Relaxed point defects in OsTeS (Pbca)

Each is one defect in a periodic cell, named by the atoms that it adds and removes. Nearby atoms may have rearranged, and its site needn't be the most stable one. Unless it was free, the lattice is the bulk crystal's, which may come from another functional.

One Os vacancy (Os31S32Te32, charge -2), loosely relaxed in r2SCAN+rVV10:
95
Lattice="0 12.2929 0 12.079 6.1464 0 0 6.1464 -12.1081" pbc="T T T"
S 3.766 11.158 -11.316
S 9.818 11.171 -11.314
S 5.282 14.233 -11.313
S 11.336 14.219 -11.323
S 3.767 17.318 -11.31
S 9.813 17.316 -11.321
S 5.271 20.388 -11.313
S 11.314 20.372 -11.318
Os 3.08 7.228 -10.666
Os 5.962 10.312 -10.672
Os 3.095 13.378 -10.675
Os 9.132 13.383 -10.665
Os 5.96 16.459 -10.673
Os 11.987 16.472 -10.678
Os 9.135 19.528 -10.669
Os 12.005 22.59 -10.699
Te 0.68 6.513 -9.895
Te 2.272 9.59 -9.932
Te 8.34 9.609 -9.936
Te 0.724 12.67 -9.94
Te 6.781 12.677 -9.928
Te 2.29 15.744 -9.945
Te 8.337 15.749 -9.935
Te 6.761 18.825 -9.934
Te 3.706 6.553 -8.184
Te 5.32 9.604 -8.22
Te 3.745 12.675 -8.227
Te 9.879 12.721 -8.187
Te 11.362 15.688 -8.221
Te 5.314 15.755 -8.22
Te 9.794 18.819 -8.221
Te 11.377 21.912 -8.208
Os 6.124 7.235 -7.492
Os 2.96 10.307 -7.496
Os 8.973 10.328 -7.504
Os 0.084 13.374 -7.501
Os 6.116 13.383 -7.495
Os 2.944 16.428 -7.49
Os 8.978 16.47 -7.493
S 0.772 4.97 -6.887
S 8.307 8.093 -6.855
S 0.738 11.144 -6.864
S 6.804 11.167 -6.851
S 2.264 14.223 -6.855
S 8.304 14.224 -6.861
S 2.305 8.114 -6.803
S 6.796 17.308 -6.845
S 5.295 7.286 -5.26
S 3.787 10.351 -5.259
S 9.816 10.361 -5.278
S 5.277 13.423 -5.265
S 11.283 13.457 -5.272
S 3.778 16.484 -5.266
S 9.809 16.489 -5.266
S 11.321 19.57 -5.276
Os 3.133 8.133 -4.61
Os 9.143 8.137 -4.621
Os 5.951 11.208 -4.615
Os 11.99 11.218 -4.649
Os 3.092 14.267 -4.618
Os 9.124 14.281 -4.586
Os 5.949 17.356 -4.613
Os 11.981 17.351 -4.621
Te 0.719 2.702 -3.909
Te 2.283 5.764 -3.908
Te 0.698 8.809 -3.921
Te 6.769 8.839 -3.887
Te 2.28 11.899 -3.893
Te 8.325 11.912 -3.889
Te 6.752 14.985 -3.891
Te 8.328 18.056 -3.891
Te 5.301 5.764 -2.168
Te 3.741 8.833 -2.163
Te 9.788 8.841 -2.177
Te 5.302 11.909 -2.166
Te 11.346 11.914 -2.198
Te 3.732 14.976 -2.168
Te 9.78 14.985 -2.162
Te 11.347 18.057 -2.176
Os 0.077 1.989 -1.454
Os 2.929 5.052 -1.447
Os 0.075 8.126 -1.441
Os 6.121 8.13 -1.433
Os 2.93 11.2 -1.438
Os 8.973 11.204 -1.444
Os 6.108 14.28 -1.436
Os 8.976 17.354 -1.436
S 0.748 4.204 -0.803
S 6.794 4.205 -0.789
S 2.257 7.266 -0.793
S 8.306 7.277 -0.787
S 0.753 10.34 -0.798
S 6.799 10.348 -0.789
S 2.254 13.413 -0.785
S 8.297 13.42 -0.79

One Os vacancy (Os31S32Te32, charge -1, atomic moments summing to 0.9 μB), loosely relaxed in r2SCAN+rVV10:
95
Lattice="0 12.2929 0 12.079 6.1464 0 0 6.1464 -12.1081" pbc="T T T"
S 3.769 11.162 -11.317
S 9.818 11.17 -11.32
S 5.282 14.239 -11.317
S 11.322 14.24 -11.329
S 3.771 17.32 -11.306
S 9.817 17.322 -11.319
S 5.26 20.391 -11.312
S 11.317 20.373 -11.321
Os 3.073 7.227 -10.653
Os 5.961 10.312 -10.671
Os 3.101 13.381 -10.673
Os 9.149 13.393 -10.676
Os 5.961 16.462 -10.675
Os 11.993 16.477 -10.681
Os 9.135 19.534 -10.672
Os 12.005 22.592 -10.702
Te 0.667 6.501 -9.927
Te 2.28 9.598 -9.928
Te 8.341 9.613 -9.934
Te 0.728 12.674 -9.941
Te 6.781 12.682 -9.938
Te 2.295 15.745 -9.944
Te 8.338 15.759 -9.937
Te 6.758 18.83 -9.934
Te 3.705 6.551 -8.176
Te 5.325 9.607 -8.216
Te 3.752 12.677 -8.225
Te 9.859 12.714 -8.215
Te 11.355 15.707 -8.228
Te 5.318 15.755 -8.222
Te 9.792 18.826 -8.223
Te 11.389 21.899 -8.206
Os 6.12 7.236 -7.489
Os 2.964 10.311 -7.488
Os 8.997 10.332 -7.492
Os 0.088 13.367 -7.497
Os 6.134 13.383 -7.498
Os 2.945 16.426 -7.486
Os 8.974 16.477 -7.49
S 0.777 4.967 -6.887
S 8.298 8.101 -6.861
S 0.743 11.141 -6.857
S 2.265 14.222 -6.853
S 8.305 14.242 -6.853
S 2.302 8.116 -6.806
S 6.814 11.167 -6.849
S 6.793 17.311 -6.844
S 5.289 7.284 -5.258
S 3.792 10.349 -5.255
S 9.819 10.357 -5.265
S 5.276 13.419 -5.269
S 11.261 13.438 -5.266
S 3.78 16.48 -5.264
S 9.809 16.492 -5.264
S 11.317 19.564 -5.274
Os 11.993 11.211 -4.654
Os 3.125 8.134 -4.61
Os 9.139 8.131 -4.628
Os 5.955 11.208 -4.619
Os 3.093 14.264 -4.617
Os 9.12 14.279 -4.593
Os 11.982 17.349 -4.62
Os 5.948 17.355 -4.614
Te 0.717 2.699 -3.91
Te 2.285 5.761 -3.908
Te 0.694 8.809 -3.93
Te 6.765 8.837 -3.888
Te 2.282 11.896 -3.89
Te 8.323 11.909 -3.882
Te 6.744 14.983 -3.887
Te 8.325 18.055 -3.889
Te 5.302 5.764 -2.167
Te 3.74 8.834 -2.162
Te 9.783 8.838 -2.176
Te 5.301 11.906 -2.168
Te 11.349 11.907 -2.2
Te 3.73 14.977 -2.165
Te 9.778 14.981 -2.161
Te 11.345 18.053 -2.173
Os 0.077 1.985 -1.448
Os 2.931 5.052 -1.446
Os 0.076 8.12 -1.446
Os 6.121 8.132 -1.431
Os 2.929 11.2 -1.431
Os 8.978 11.204 -1.441
Os 6.104 14.276 -1.429
Os 8.972 17.349 -1.436
S 0.753 4.204 -0.805
S 6.789 4.202 -0.788
S 2.258 7.264 -0.793
S 8.297 7.268 -0.791
S 0.757 10.333 -0.802
S 6.8 10.35 -0.791
S 2.254 13.411 -0.782
S 8.292 13.418 -0.79

One Te vacancy (Os32S32Te31, charge +2), loosely relaxed in r2SCAN+rVV10:
95
Lattice="0 12.2929 0 12.079 6.1464 0 0 6.1464 -12.1081" pbc="T T T"
S 11.236 14.324 -11.392
S 9.808 11.128 -11.34
S 3.759 11.178 -11.311
S 5.284 14.236 -11.319
S 3.815 17.314 -11.341
S 9.818 17.332 -11.317
S 5.24 20.389 -11.319
S 11.306 20.381 -11.308
Os 3.187 7.233 -10.706
Os 5.933 10.303 -10.673
Os 3.114 13.393 -10.669
Os 9.251 13.385 -10.691
Os 5.97 16.444 -10.675
Os 11.979 16.397 -10.657
Os 9.151 19.537 -10.674
Os 11.934 22.499 -10.737
Te 2.278 9.543 -9.916
Te 8.31 9.603 -9.934
Te 0.749 12.656 -9.917
Te 6.797 12.677 -9.949
Te 2.267 15.797 -9.947
Te 8.347 15.751 -9.93
Te 6.765 18.821 -9.937
Te 11.349 21.881 -8.252
Te 3.721 6.522 -8.231
Te 5.305 9.608 -8.208
Te 3.759 12.68 -8.222
Te 9.864 12.66 -8.216
Te 5.318 15.748 -8.221
Te 11.35 15.741 -8.164
Te 9.788 18.83 -8.215
Os 6.109 7.235 -7.488
Os 2.927 10.311 -7.476
Os 8.984 10.308 -7.5
Os 0.09 13.381 -7.484
Os 6.143 13.378 -7.498
Os 2.933 16.46 -7.5
Os 8.972 16.46 -7.489
Os 0.105 7.281 -7.359
S 0.778 5.007 -6.893
S 6.802 11.159 -6.85
S 2.264 14.238 -6.851
S 8.308 14.237 -6.868
S 2.253 8.128 -6.807
S 8.289 8.094 -6.849
S 0.758 11.178 -6.832
S 6.784 17.307 -6.842
S 5.271 7.271 -5.261
S 9.815 10.343 -5.274
S 3.779 10.351 -5.256
S 5.283 13.415 -5.275
S 11.298 13.405 -5.265
S 3.776 16.486 -5.27
S 9.811 16.495 -5.259
S 11.316 19.573 -5.267
Os 3.1 8.13 -4.602
Os 9.138 8.123 -4.619
Os 5.95 11.201 -4.622
Os 11.985 11.231 -4.643
Os 3.099 14.275 -4.62
Os 9.155 14.262 -4.631
Os 5.94 17.343 -4.616
Os 11.986 17.358 -4.612
Te 0.716 2.694 -3.897
Te 2.289 5.763 -3.895
Te 0.722 8.849 -3.87
Te 6.758 8.83 -3.893
Te 2.285 11.907 -3.892
Te 8.328 11.898 -3.898
Te 6.763 14.973 -3.892
Te 8.316 18.045 -3.895
Te 5.297 5.756 -2.163
Te 3.748 8.829 -2.16
Te 9.777 8.833 -2.185
Te 5.309 11.896 -2.174
Te 11.35 11.909 -2.171
Te 3.738 14.991 -2.183
Te 9.769 14.973 -2.168
Te 11.324 18.053 -2.172
Os 0.068 1.968 -1.391
Os 2.921 5.05 -1.421
Os 0.059 8.137 -1.386
Os 6.129 8.114 -1.426
Os 2.935 11.194 -1.439
Os 8.984 11.194 -1.438
Os 6.096 14.263 -1.425
Os 8.952 17.333 -1.438
S 0.756 4.197 -0.777
S 6.777 4.187 -0.793
S 8.298 7.247 -0.792
S 2.256 7.278 -0.776
S 6.805 10.338 -0.794
S 0.759 10.387 -0.809
S 2.283 13.404 -0.782
S 8.291 13.411 -0.797

One Te vacancy (Os32S32Te31, charge -2), loosely relaxed in r2SCAN+rVV10:
95
Lattice="0 12.2929 0 12.079 6.1464 0 0 6.1464 -12.1081" pbc="T T T"
S 3.744 11.156 -11.289
S 9.803 11.159 -11.333
S 5.271 14.236 -11.309
S 3.767 17.323 -11.309
S 9.823 17.316 -11.322
S 5.236 20.378 -11.311
S 11.329 20.423 -11.308
S 11.43 14.111 -11.231
Os 3.151 7.238 -10.675
Os 5.942 10.296 -10.668
Os 3.092 13.392 -10.663
Os 9.141 13.375 -10.677
Os 5.958 16.452 -10.672
Os 11.976 16.458 -10.682
Os 9.153 19.542 -10.674
Os 11.954 22.565 -10.717
Te 8.341 15.74 -9.958
Te 2.213 9.481 -9.896
Te 8.323 9.607 -9.943
Te 0.732 12.652 -9.941
Te 6.783 12.666 -9.945
Te 2.269 15.789 -9.945
Te 6.771 18.824 -9.942
Te 9.893 12.667 -8.28
Te 11.361 21.906 -8.252
Te 3.706 6.532 -8.244
Te 5.298 9.596 -8.219
Te 3.745 12.675 -8.229
Te 5.312 15.747 -8.223
Te 11.356 15.748 -8.222
Te 9.791 18.831 -8.226
Os 6.114 7.23 -7.491
Os 2.935 10.309 -7.474
Os 8.995 10.313 -7.502
Os 0.087 13.389 -7.498
Os 6.123 13.374 -7.5
Os 2.937 16.461 -7.492
Os 8.98 16.46 -7.499
Os 0.128 7.296 -7.428
S 0.778 5.036 -6.883
S 8.295 8.1 -6.852
S 6.804 11.159 -6.854
S 2.259 14.24 -6.854
S 8.318 14.224 -6.876
S 6.791 17.306 -6.85
S 2.276 8.108 -6.818
S 0.754 11.171 -6.848
S 5.274 7.272 -5.267
S 9.823 10.343 -5.273
S 3.779 10.352 -5.252
S 5.286 13.421 -5.271
S 11.316 13.406 -5.302
S 3.778 16.486 -5.263
S 9.816 16.494 -5.272
S 11.323 19.58 -5.271
Os 3.101 8.129 -4.599
Os 9.138 8.128 -4.616
Os 5.956 11.205 -4.615
Os 11.995 11.216 -4.642
Os 3.1 14.271 -4.624
Os 9.145 14.271 -4.634
Os 5.95 17.349 -4.616
Os 11.988 17.357 -4.618
Te 0.726 2.69 -3.883
Te 2.285 5.756 -3.886
Te 0.719 8.839 -3.885
Te 6.762 8.83 -3.884
Te 2.282 11.913 -3.878
Te 8.331 11.906 -3.894
Te 6.761 14.974 -3.885
Te 8.322 18.054 -3.89
Te 5.29 5.753 -2.16
Te 3.743 8.834 -2.155
Te 9.794 8.834 -2.15
Te 5.299 11.908 -2.166
Te 11.348 11.908 -2.171
Te 3.722 14.962 -2.156
Te 9.778 14.983 -2.176
Te 11.336 18.071 -2.178
Os 0.08 1.988 -1.45
Os 2.918 5.051 -1.433
Os 0.064 8.141 -1.418
Os 6.115 8.122 -1.432
Os 2.926 11.195 -1.433
Os 8.971 11.207 -1.444
Os 6.113 14.272 -1.428
Os 8.964 17.344 -1.444
S 0.751 4.177 -0.771
S 6.782 4.194 -0.784
S 2.253 7.271 -0.778
S 8.302 7.273 -0.785
S 6.795 10.344 -0.79
S 0.751 10.378 -0.8
S 8.298 13.421 -0.792
S 2.22 13.385 -0.718

One Te vacancy (Os32S32Te31, charge +1, atomic moments summing to 0.7 μB), loosely relaxed in r2SCAN+rVV10:
95
Lattice="0 12.2929 0 12.079 6.1464 0 0 6.1464 -12.1081" pbc="T T T"
S 11.234 14.329 -11.394
S 9.815 11.139 -11.34
S 3.757 11.167 -11.3
S 5.278 14.239 -11.315
S 3.789 17.318 -11.321
S 9.815 17.337 -11.319
S 5.237 20.388 -11.314
S 11.316 20.398 -11.311
Os 3.153 7.234 -10.684
Os 5.948 10.307 -10.677
Os 3.112 13.392 -10.664
Os 9.244 13.39 -10.695
Os 5.964 16.446 -10.673
Os 11.971 16.41 -10.668
Os 9.156 19.542 -10.673
Os 11.944 22.521 -10.727
Te 2.26 9.52 -9.912
Te 8.317 9.606 -9.937
Te 0.748 12.659 -9.922
Te 6.795 12.677 -9.947
Te 2.272 15.79 -9.944
Te 8.34 15.754 -9.932
Te 6.764 18.829 -9.943
Te 3.711 6.525 -8.237
Te 5.305 9.605 -8.218
Te 3.759 12.677 -8.222
Te 9.872 12.66 -8.229
Te 11.352 15.743 -8.18
Te 5.315 15.75 -8.22
Te 9.789 18.83 -8.217
Te 11.354 21.887 -8.25
Os 6.108 7.234 -7.49
Os 2.93 10.309 -7.478
Os 8.986 10.312 -7.502
Os 0.092 13.382 -7.486
Os 6.144 13.38 -7.499
Os 2.936 16.458 -7.493
Os 8.975 16.458 -7.491
Os 0.116 7.28 -7.395
S 0.78 5.015 -6.889
S 8.29 8.096 -6.854
S 6.799 11.16 -6.85
S 8.313 14.233 -6.868
S 2.266 8.117 -6.811
S 0.758 11.174 -6.835
S 2.267 14.236 -6.849
S 6.785 17.309 -6.846
S 5.273 7.268 -5.264
S 3.779 10.347 -5.256
S 9.817 10.345 -5.274
S 5.284 13.416 -5.274
S 11.313 13.405 -5.285
S 3.776 16.484 -5.263
S 9.813 16.494 -5.26
S 11.318 19.572 -5.266
Os 3.103 8.127 -4.601
Os 9.138 8.125 -4.623
Os 5.949 11.202 -4.617
Os 11.988 11.224 -4.641
Os 3.099 14.27 -4.614
Os 9.156 14.262 -4.632
Os 5.945 17.343 -4.617
Os 11.988 17.356 -4.613
Te 0.718 2.693 -3.897
Te 2.288 5.757 -3.889
Te 0.724 8.842 -3.876
Te 6.756 8.829 -3.892
Te 2.287 11.903 -3.885
Te 8.326 11.899 -3.897
Te 6.764 14.97 -3.89
Te 8.317 18.047 -3.896
Te 5.295 5.751 -2.162
Te 3.746 8.829 -2.158
Te 9.775 8.835 -2.188
Te 5.304 11.9 -2.167
Te 11.348 11.91 -2.173
Te 3.733 14.975 -2.166
Te 9.775 14.975 -2.171
Te 11.329 18.051 -2.171
Os 0.063 1.971 -1.397
Os 2.921 5.048 -1.424
Os 0.065 8.134 -1.399
Os 6.125 8.114 -1.424
Os 2.932 11.192 -1.434
Os 8.98 11.196 -1.438
Os 6.106 14.266 -1.427
Os 8.956 17.338 -1.441
S 0.759 4.196 -0.782
S 6.781 4.187 -0.793
S 2.26 7.273 -0.775
S 8.295 7.251 -0.794
S 6.799 10.34 -0.792
S 0.759 10.377 -0.804
S 2.26 13.391 -0.75
S 8.296 13.415 -0.794

One Te vacancy (Os32S32Te31, charge -1, atomic moments summing to 0.7 μB), loosely relaxed in r2SCAN+rVV10:
95
Lattice="0 12.2929 0 12.079 6.1464 0 0 6.1464 -12.1081" pbc="T T T"
S 9.797 11.146 -11.336
S 3.753 11.166 -11.298
S 5.274 14.233 -11.31
S 3.783 17.315 -11.326
S 9.829 17.307 -11.318
S 5.238 20.38 -11.311
S 11.325 20.411 -11.313
S 11.456 14.085 -11.212
Os 3.149 7.226 -10.683
Os 5.939 10.298 -10.67
Os 3.092 13.394 -10.664
Os 9.152 13.361 -10.668
Os 5.961 16.449 -10.673
Os 11.994 16.442 -10.67
Os 9.154 19.539 -10.672
Os 11.946 22.547 -10.732
Te 8.347 15.734 -9.957
Te 2.249 9.519 -9.921
Te 8.317 9.603 -9.942
Te 0.729 12.655 -9.94
Te 6.781 12.667 -9.94
Te 2.264 15.795 -9.948
Te 6.772 18.818 -9.945
Te 9.866 12.671 -8.26
Te 11.347 21.902 -8.257
Te 3.715 6.525 -8.242
Te 5.3 9.602 -8.217
Te 3.751 12.678 -8.225
Te 5.316 15.746 -8.224
Te 11.352 15.747 -8.205
Te 9.788 18.828 -8.221
Os 6.111 7.232 -7.495
Os 2.927 10.309 -7.485
Os 8.983 10.316 -7.501
Os 0.086 13.393 -7.497
Os 6.127 13.377 -7.492
Os 2.937 16.459 -7.495
Os 8.977 16.457 -7.499
Os 0.115 7.284 -7.415
S 0.775 5.022 -6.887
S 8.292 8.099 -6.853
S 8.315 14.227 -6.869
S 2.266 8.114 -6.819
S 0.751 11.177 -6.845
S 6.797 11.16 -6.847
S 2.263 14.239 -6.849
S 6.79 17.308 -6.849
S 5.276 7.276 -5.267
S 9.817 10.347 -5.273
S 3.772 10.352 -5.259
S 5.286 13.419 -5.265
S 11.317 13.405 -5.297
S 3.78 16.487 -5.265
S 9.811 16.497 -5.269
S 11.32 19.583 -5.27
Os 3.099 8.127 -4.605
Os 9.136 8.131 -4.62
Os 5.946 11.199 -4.613
Os 11.991 11.22 -4.645
Os 3.099 14.276 -4.617
Os 9.155 14.268 -4.631
Os 5.95 17.351 -4.616
Os 11.985 17.36 -4.618
Te 0.722 2.69 -3.878
Te 2.285 5.756 -3.887
Te 0.721 8.847 -3.885
Te 6.763 8.83 -3.883
Te 2.281 11.913 -3.887
Te 8.324 11.904 -3.894
Te 6.767 14.978 -3.887
Te 8.322 18.058 -3.89
Te 5.294 5.758 -2.161
Te 3.742 8.837 -2.161
Te 9.791 8.828 -2.151
Te 5.302 11.905 -2.165
Te 11.346 11.907 -2.171
Te 3.733 14.977 -2.16
Te 9.776 14.987 -2.171
Te 11.332 18.076 -2.18
Os 0.079 1.989 -1.436
Os 2.918 5.053 -1.427
Os 0.064 8.141 -1.415
Os 6.113 8.127 -1.432
Os 2.926 11.202 -1.438
Os 8.976 11.203 -1.443
Os 6.111 14.269 -1.429
Os 8.96 17.348 -1.445
S 0.746 4.183 -0.768
S 6.78 4.194 -0.789
S 2.256 7.277 -0.779
S 8.302 7.274 -0.78
S 6.8 10.344 -0.79
S 0.748 10.383 -0.81
S 2.243 13.403 -0.75
S 8.302 13.418 -0.793

One S vacancy (Os32S31Te32, charge -2), loosely relaxed in r2SCAN+rVV10:
95
Lattice="0 12.2929 0 12.079 6.1464 0 0 6.1464 -12.1081" pbc="T T T"
S 3.785 11.159 -11.341
S 9.819 11.174 -11.314
S 5.285 14.22 -11.323
S 11.318 14.243 -11.314
S 3.784 17.311 -11.311
S 9.811 17.328 -11.31
S 11.324 20.384 -11.314
Os 5.993 10.354 -10.766
Os 3.111 13.375 -10.673
Os 9.144 13.393 -10.669
Os 5.957 16.413 -10.673
Os 12.002 16.454 -10.673
Os 9.182 19.542 -10.681
Os 12.01 22.606 -10.674
Os 3.059 7.186 -10.622
Te 6.611 18.947 -10.092
Te 2.31 9.584 -9.953
Te 8.32 9.592 -9.964
Te 0.735 6.522 -9.929
Te 0.741 12.674 -9.942
Te 6.775 12.658 -9.943
Te 2.302 15.738 -9.933
Te 8.316 15.777 -9.937
Te 5.299 9.555 -8.331
Te 3.758 6.511 -8.199
Te 3.762 12.668 -8.225
Te 9.785 12.682 -8.222
Te 5.327 15.748 -8.23
Te 11.354 15.752 -8.221
Te 9.765 18.828 -8.243
Te 11.345 21.891 -8.223
Os 0.087 7.233 -7.492
Os 6.121 7.239 -7.471
Os 2.941 10.308 -7.506
Os 8.971 10.314 -7.502
Os 0.083 13.376 -7.494
Os 6.127 13.378 -7.488
Os 2.945 16.441 -7.475
Os 8.982 16.46 -7.489
S 8.281 8.095 -6.858
S 6.771 11.143 -6.861
S 6.803 17.322 -6.86
S 0.759 5.005 -6.845
S 2.266 8.09 -6.845
S 0.761 11.159 -6.847
S 2.266 14.225 -6.837
S 8.295 14.244 -6.843
S 5.286 7.275 -5.267
S 3.784 10.339 -5.275
S 9.807 10.348 -5.266
S 5.282 13.416 -5.258
S 11.322 13.42 -5.263
S 3.787 16.478 -5.251
S 9.818 16.492 -5.261
S 11.324 19.569 -5.268
Os 3.1 8.127 -4.612
Os 9.14 8.126 -4.623
Os 5.944 11.203 -4.607
Os 11.992 11.203 -4.616
Os 3.105 14.262 -4.595
Os 9.141 14.278 -4.616
Os 5.958 17.351 -4.62
Os 11.995 17.351 -4.615
Te 0.733 2.685 -3.876
Te 2.29 5.756 -3.888
Te 0.73 8.835 -3.888
Te 6.763 8.834 -3.891
Te 2.296 11.899 -3.881
Te 8.314 11.914 -3.882
Te 6.765 14.984 -3.868
Te 8.327 18.054 -3.889
Te 5.309 5.764 -2.177
Te 3.758 8.843 -2.168
Te 9.786 8.842 -2.172
Te 11.347 11.914 -2.167
Te 9.797 14.98 -2.166
Te 11.348 18.053 -2.168
Te 5.325 11.95 -2.127
Te 3.785 14.985 -2.105
Os 0.078 1.98 -1.432
Os 2.929 5.06 -1.441
Os 0.095 8.135 -1.438
Os 6.128 8.126 -1.444
Os 2.944 11.202 -1.436
Os 8.976 11.209 -1.436
Os 6.182 14.349 -1.445
Os 8.978 17.354 -1.442
S 0.756 4.202 -0.789
S 6.809 4.202 -0.792
S 2.274 7.275 -0.793
S 8.307 7.27 -0.792
S 0.77 10.35 -0.787
S 6.799 10.34 -0.779
S 2.264 13.415 -0.773
S 8.295 13.434 -0.772

One interstitial Os atom (Os33S32Te32, charge +2), loosely relaxed in r2SCAN+rVV10:
97
Lattice="0 12.2929 0 12.079 6.1464 0 0 6.1464 -12.1081" pbc="T T T"
Os 3.685 9.329 -11.856
S 3.991 11.471 -11.467
S 9.805 11.161 -11.327
S 11.299 14.233 -11.324
S 5.282 14.27 -11.324
S 3.79 17.272 -11.306
S 9.806 17.317 -11.32
S 11.32 20.372 -11.322
S 5.389 20.29 -11.249
Os 5.951 10.313 -10.713
Os 3.09 13.392 -10.669
Os 9.145 13.373 -10.677
Os 5.963 16.427 -10.661
Os 11.939 16.431 -10.666
Os 9.156 19.516 -10.665
Os 11.973 22.59 -10.676
Os 3.103 7.09 -10.575
Te 0.698 6.489 -9.915
Te 8.347 9.599 -9.93
Te 0.715 12.655 -9.944
Te 6.792 12.689 -9.925
Te 2.264 15.745 -9.932
Te 8.343 15.737 -9.936
Te 6.851 18.739 -9.866
Te 2.158 9.473 -9.828
Te 3.76 6.491 -8.166
Te 5.301 9.591 -8.224
Te 3.737 12.66 -8.222
Te 9.782 12.673 -8.215
Te 5.31 15.728 -8.215
Te 11.33 15.733 -8.204
Te 9.795 18.813 -8.213
Te 11.344 21.882 -8.218
Os 0.072 7.221 -7.479
Os 6.135 7.224 -7.481
Os 2.938 10.303 -7.475
Os 8.972 10.306 -7.489
Os 0.083 13.366 -7.495
Os 6.116 13.357 -7.498
Os 2.928 16.436 -7.489
Os 8.971 16.449 -7.482
S 2.244 14.219 -6.876
S 6.793 17.295 -6.851
S 0.74 4.996 -6.846
S 2.251 8.078 -6.833
S 8.305 8.085 -6.848
S 6.787 11.146 -6.845
S 0.745 11.151 -6.842
S 8.291 14.229 -6.849
S 5.281 7.29 -5.262
S 3.768 10.346 -5.257
S 9.807 10.34 -5.261
S 5.273 13.408 -5.279
S 11.308 13.418 -5.256
S 3.776 16.492 -5.288
S 9.812 16.484 -5.257
S 11.311 19.56 -5.269
Os 3.086 14.253 -4.662
Os 3.09 8.135 -4.619
Os 9.134 8.122 -4.621
Os 5.941 11.204 -4.615
Os 11.98 11.198 -4.618
Os 9.128 14.265 -4.616
Os 5.957 17.347 -4.637
Os 11.985 17.345 -4.616
Te 0.697 2.679 -3.906
Te 2.27 5.775 -3.941
Te 0.709 8.833 -3.891
Te 6.763 8.839 -3.894
Te 2.278 11.897 -3.888
Te 8.321 11.898 -3.891
Te 6.762 14.982 -3.91
Te 8.335 18.048 -3.902
Te 3.773 15.036 -2.356
Te 5.356 5.81 -2.234
Te 9.77 8.84 -2.175
Te 3.74 8.865 -2.178
Te 5.303 11.915 -2.162
Te 11.339 11.909 -2.169
Te 9.777 14.981 -2.173
Te 11.341 18.056 -2.172
Os 3.012 5.129 -1.506
Os 0.057 1.988 -1.437
Os 0.072 8.131 -1.44
Os 6.112 8.147 -1.435
Os 2.948 11.217 -1.415
Os 8.964 11.202 -1.436
Os 6.093 14.306 -1.424
Os 8.971 17.345 -1.443
S 0.728 4.22 -0.783
S 6.822 4.21 -0.826
S 2.248 7.314 -0.819
S 8.306 7.278 -0.801
S 0.743 10.358 -0.788
S 6.795 10.361 -0.783
S 8.302 13.422 -0.795
S 2.196 13.463 -0.786

One interstitial Os atom (Os33S32Te32, charge +4), loosely relaxed in r2SCAN+rVV10:
97
Lattice="0 12.2929 0 12.079 6.1464 0 0 6.1464 -12.1081" pbc="T T T"
S 5.108 20.536 -11.62
S 9.795 11.127 -11.321
S 3.742 11.213 -11.347
S 5.265 14.196 -11.348
S 11.327 14.233 -11.325
S 3.801 17.301 -11.308
S 9.829 17.29 -11.321
S 11.327 20.385 -11.323
Os 3.134 7.272 -10.678
Os 5.881 10.322 -10.702
Os 9.163 13.337 -10.681
Os 3.09 13.39 -10.684
Os 5.968 16.352 -10.677
Os 11.994 16.454 -10.68
Os 9.179 19.497 -10.659
Os 11.988 22.596 -10.676
Te 8.372 15.667 -9.954
Te 2.28 15.754 -9.954
Te 0.711 6.527 -9.947
Te 2.253 9.644 -9.917
Te 8.305 9.557 -9.939
Te 0.716 12.691 -9.946
Te 6.787 12.683 -9.943
Te 6.983 18.526 -9.801
Os 5.308 8.004 -9.434
Te 5.278 15.682 -8.256
Te 9.802 12.639 -8.225
Te 3.692 12.753 -8.218
Te 11.372 15.739 -8.228
Te 9.836 18.786 -8.206
Te 11.337 21.881 -8.224
Te 3.639 6.49 -8.121
Te 5.256 10.041 -8.125
Os 0.088 7.229 -7.482
Os 8.946 10.293 -7.464
Os 0.09 13.38 -7.479
Os 6.125 13.364 -7.479
Os 2.908 16.437 -7.481
Os 8.995 16.396 -7.494
Os 2.868 10.376 -7.439
Os 6.225 6.936 -7.252
S 8.319 14.193 -6.853
S 6.889 17.106 -6.876
S 0.727 4.995 -6.842
S 8.322 7.991 -6.773
S 2.209 8.148 -6.814
S 0.72 11.173 -6.827
S 2.23 14.252 -6.836
S 6.913 11.226 -6.725
S 5.262 13.437 -5.271
S 11.313 13.413 -5.258
S 3.771 16.518 -5.292
S 9.839 16.474 -5.261
S 5.225 7.392 -5.199
S 9.823 10.338 -5.245
S 3.74 10.389 -5.208
S 11.331 19.572 -5.245
Os 6.004 17.425 -4.778
Os 3.081 8.146 -4.603
Os 9.158 8.123 -4.602
Os 5.966 11.229 -4.596
Os 11.984 11.203 -4.617
Os 3.091 14.285 -4.629
Os 9.138 14.267 -4.621
Os 11.988 17.351 -4.61
Te 0.712 2.692 -3.886
Te 2.277 5.766 -3.903
Te 0.698 8.839 -3.878
Te 6.791 8.871 -3.854
Te 2.27 11.926 -3.862
Te 8.346 11.913 -3.857
Te 6.767 15.011 -3.948
Te 8.359 18.057 -3.907
Te 5.312 5.784 -2.204
Te 3.734 8.847 -2.15
Te 9.791 8.833 -2.15
Te 5.303 11.904 -2.154
Te 11.348 11.905 -2.162
Te 3.731 15.006 -2.228
Te 9.781 14.972 -2.163
Te 11.341 18.045 -2.158
Os 2.944 5.063 -1.462
Os 6.123 14.29 -1.505
Os 0.086 1.975 -1.426
Os 0.079 8.125 -1.435
Os 6.119 8.123 -1.443
Os 2.925 11.215 -1.415
Os 8.978 11.191 -1.424
Os 8.96 17.335 -1.444
S 6.803 4.209 -0.852
S 0.755 4.203 -0.799
S 2.255 7.276 -0.808
S 8.312 7.262 -0.803
S 0.745 10.346 -0.791
S 6.803 10.333 -0.788
S 2.231 13.407 -0.804
S 8.314 13.408 -0.784
